Relaxed surfaces of LaCu3 (Cmcm)

Miller indices refer to the conventional cell with roughly a = 4.1 Å, b = 53.0 Å, c = 5.2 Å. A slab's termination, or an adsorbate's site, needn't be the most stable one. Unless it was free, the lattice is the bulk crystal's, which may come from another functional.

A (010) slab (24 Cu and 8 La atoms), relaxed in RPBE with the first 27 atoms held:
32
Lattice="4.1419 0 0 0 5.3465 0 0 0 40.3584" pbc="T T F"
La 0 4.01 6.83
La 2.071 1.337 7.778
Cu 2.071 4.01 9.117
Cu 0 0 9.857
Cu 0 2.674 9.857
Cu 2.071 1.337 10.713
La 2.071 4.01 12.141
Cu 0 1.337 12.161
Cu 2.071 1.337 13.647
Cu 0 2.677 14.411
Cu 0 5.343 14.411
Cu 2.071 4.01 15.168
La 2.071 1.337 16.67
Cu 0 4.01 16.671
Cu 2.071 4.01 18.168
Cu 0 0 18.929
Cu 0 2.673 18.929
Cu 2.071 1.337 19.69
Cu 0 1.337 21.188
La 2.071 4.01 21.188
Cu 2.071 1.337 22.691
Cu 0 0.004 23.447
Cu 0 2.67 23.447
Cu 2.071 4.01 24.211
La 2.071 1.337 25.718
Cu 0 4.01 25.697
Cu 2.071 4.01 27.145
Cu 0 2.692 28.007
Cu 0 5.328 28.007
Cu 2.071 1.337 28.739
La 2.071 4.01 30.086
La 0 1.337 31.024

A (010) slab with O added as an adsorbate (48 Cu, 16 La and 1 O atoms), relaxed in RPBE with the first 54 atoms held:
65
Lattice="4.1419 5.3465 0 -4.1419 5.3465 0 0 0 40.3584" pbc="T T F"
La 0 4.01 6.83
La 0 9.356 6.83
La -2.071 6.683 7.778
La 2.071 6.683 7.778
Cu -2.071 4.01 9.117
Cu 2.071 4.01 9.117
Cu 0 0 9.857
Cu 0 2.674 9.857
Cu 0 5.346 9.857
Cu 0 8.02 9.857
Cu -2.071 6.683 10.713
Cu 2.071 6.683 10.713
La -2.071 4.01 12.141
La 2.071 4.01 12.141
Cu 0 1.337 12.161
Cu 0 6.683 12.161
Cu -2.071 6.683 13.647
Cu 2.071 6.683 13.647
Cu 0 2.677 14.411
Cu 0 5.343 14.411
Cu 0 8.023 14.411
Cu 0 10.689 14.411
Cu -2.071 4.01 15.168
Cu 2.071 4.01 15.168
Cu 0 4.01 16.671
La -2.071 6.683 16.67
La 2.071 6.683 16.67
Cu 0 9.356 16.671
Cu -2.071 4.01 18.168
Cu 2.071 4.01 18.168
Cu 0 0 18.929
Cu 0 2.673 18.929
Cu 0 5.347 18.929
Cu 0 8.02 18.929
Cu -2.071 6.683 19.69
Cu 2.071 6.683 19.69
Cu 0 1.337 21.188
La -2.071 4.01 21.188
La 2.071 4.01 21.188
Cu 0 6.683 21.188
Cu -2.071 6.683 22.691
Cu 2.071 6.683 22.691
Cu 0 0.004 23.447
Cu 0 2.67 23.447
Cu 0 5.35 23.447
Cu 0 8.016 23.447
Cu -2.071 4.01 24.211
Cu 2.071 4.01 24.211
Cu 0 4.01 25.697
La -2.071 6.683 25.718
La 2.071 6.683 25.718
Cu 0 9.356 25.697
Cu -2.071 4.01 27.145
Cu 2.071 4.01 27.145
Cu 0 5.395 27.868
Cu 0 2.678 27.984
Cu 0 8.063 28.007
Cu 0 10.632 28.057
Cu -2.042 6.714 28.742
Cu 2.042 6.714 28.742
La -1.852 4.081 30.141
La 1.852 4.08 30.141
La 0 1.121 30.892
La 0 7.023 31.198
O 0 4.877 31.387

A (010) slab with O added as an adsorbate (48 Cu, 16 La and 1 O atoms), relaxed in RPBE with the first 54 atoms held:
65
Lattice="4.1419 5.3465 0 -4.1419 5.3465 0 0 0 40.3584" pbc="T T F"
La 0 4.01 6.83
La 0 9.356 6.83
La -2.071 6.683 7.778
La 2.071 6.683 7.778
Cu -2.071 4.01 9.117
Cu 2.071 4.01 9.117
Cu 0 0 9.857
Cu 0 2.674 9.857
Cu 0 5.346 9.857
Cu 0 8.02 9.857
Cu -2.071 6.683 10.713
Cu 2.071 6.683 10.713
La -2.071 4.01 12.141
La 2.071 4.01 12.141
Cu 0 1.337 12.161
Cu 0 6.683 12.161
Cu -2.071 6.683 13.647
Cu 2.071 6.683 13.647
Cu 0 2.677 14.411
Cu 0 5.343 14.411
Cu 0 8.023 14.411
Cu 0 10.689 14.411
Cu -2.071 4.01 15.168
Cu 2.071 4.01 15.168
Cu 0 4.01 16.671
La -2.071 6.683 16.67
La 2.071 6.683 16.67
Cu 0 9.356 16.671
Cu -2.071 4.01 18.168
Cu 2.071 4.01 18.168
Cu 0 0 18.929
Cu 0 2.673 18.929
Cu 0 5.347 18.929
Cu 0 8.02 18.929
Cu -2.071 6.683 19.69
Cu 2.071 6.683 19.69
Cu 0 1.337 21.188
La -2.071 4.01 21.188
La 2.071 4.01 21.188
Cu 0 6.683 21.188
Cu -2.071 6.683 22.691
Cu 2.071 6.683 22.691
Cu 0 0.004 23.447
Cu 0 2.67 23.447
Cu 0 5.35 23.447
Cu 0 8.016 23.447
Cu -2.071 4.01 24.211
Cu 2.071 4.01 24.211
Cu 0 4.01 25.697
La -2.071 6.683 25.718
La 2.071 6.683 25.718
Cu 0 9.356 25.697
Cu -2.071 4.01 27.145
Cu 2.071 4.01 27.145
Cu 0 0.006 27.993
Cu 0 2.686 27.978
Cu 0 5.334 27.978
Cu 0 8.014 27.993
Cu -2.071 6.683 28.761
Cu 2.071 6.683 28.761
La -2.148 4.01 30.091
La 2.148 4.01 30.091
La 0 1.639 31.119
La 0 6.381 31.119
O 0 4.01 31.365

A (010) slab (48 Cu and 16 La atoms), relaxed in RPBE with the first 54 atoms held:
64
Lattice="4.1419 5.3465 0 -4.1419 5.3465 0 0 0 40.3584" pbc="T T F"
La 0 4.01 6.83
La 0 9.356 6.83
La -2.071 6.683 7.778
La 2.071 6.683 7.778
Cu -2.071 4.01 9.117
Cu 2.071 4.01 9.117
Cu 0 0 9.857
Cu 0 2.674 9.857
Cu 0 5.346 9.857
Cu 0 8.02 9.857
Cu -2.071 6.683 10.713
Cu 2.071 6.683 10.713
La -2.071 4.01 12.141
La 2.071 4.01 12.141
Cu 0 1.337 12.161
Cu 0 6.683 12.161
Cu -2.071 6.683 13.647
Cu 2.071 6.683 13.647
Cu 0 2.677 14.411
Cu 0 5.343 14.411
Cu 0 8.023 14.411
Cu 0 10.689 14.411
Cu -2.071 4.01 15.168
Cu 2.071 4.01 15.168
Cu 0 4.01 16.671
La -2.071 6.683 16.67
La 2.071 6.683 16.67
Cu 0 9.356 16.671
Cu -2.071 4.01 18.168
Cu 2.071 4.01 18.168
Cu 0 0 18.929
Cu 0 2.673 18.929
Cu 0 5.347 18.929
Cu 0 8.02 18.929
Cu -2.071 6.683 19.69
Cu 2.071 6.683 19.69
Cu 0 1.337 21.188
La -2.071 4.01 21.188
La 2.071 4.01 21.188
Cu 0 6.683 21.188
Cu -2.071 6.683 22.691
Cu 2.071 6.683 22.691
Cu 0 0.004 23.447
Cu 0 2.67 23.447
Cu 0 5.35 23.447
Cu 0 8.016 23.447
Cu -2.071 4.01 24.211
Cu 2.071 4.01 24.211
Cu 0 4.01 25.697
La -2.071 6.683 25.718
La 2.071 6.683 25.718
Cu 0 9.356 25.697
Cu -2.071 4.01 27.145
Cu 2.071 4.01 27.145
Cu 0 2.687 28
Cu 0 5.331 28.003
Cu 0 8.043 28.007
Cu 0 10.67 28.008
Cu -2.071 6.683 28.731
Cu 2.071 6.683 28.731
La -2.05 4.009 30.092
La 2.05 4.009 30.092
La 0 1.301 31
La 0 6.723 30.998
